Relaxed structures: P-6m2 WC(10-10) on P-6m2 NbN(10-10)

1 cell of WC(10-10) on 1 of NbN(10-10), with [0001] along [0001]; the film is strained by +1.5% and +1.4% in the plane and −0.8% along its normal. The learned potential PET-MAD placed the film on the substrate, for up to three pairs of terminations. DFT then relaxed up to 6 Å on each side of the interface, with the rest of the substrate held and the rest of the film rigid, and the same atoms of each slab alone.

The interface (5 C, 5 N, 5 Nb and 5 W atoms), relaxed in r2SCAN+rVV10:
20
Lattice="2.8728 0 0 0 2.9481 0 0 0 38.4" pbc="T T F"
Nb 2.872 2.946 7.671
N 1.434 1.471 8.513
Nb 2.872 1.473 10.198
N 1.434 2.947 11.058
Nb 0 0 12.762
N 1.436 1.474 13.613
Nb 0 1.474 15.323
N 1.437 0 16.155
Nb 0.001 0 17.912
N 1.438 1.474 18.525
C 0.002 2.946 20.168
W 1.439 1.472 20.787
C 0.003 1.472 22.481
W 1.439 2.946 23.312
C 0.003 2.947 24.985
W 1.439 1.472 25.812
C 2.871 1.473 27.475
W 1.438 2.946 28.322
C 2.872 2.946 30.024
W 1.436 1.471 30.72

The strained slab of P-6m2 WC(10-10) alone (5 C and 5 W atoms), relaxed in r2SCAN+rVV10:
10
Lattice="2.8728 0 0 0 2.9481 0 0 0 24" pbc="T T F"
C 0.004 0.002 6.748
W 1.44 1.476 7.333
C 0.004 1.476 9.037
W 1.44 0.002 9.847
C 0.004 0.002 11.52
W 1.44 1.476 12.347
C 2.872 1.477 14.01
W 1.438 0.002 14.857
C 0 0.001 16.559
W 1.437 1.475 17.255
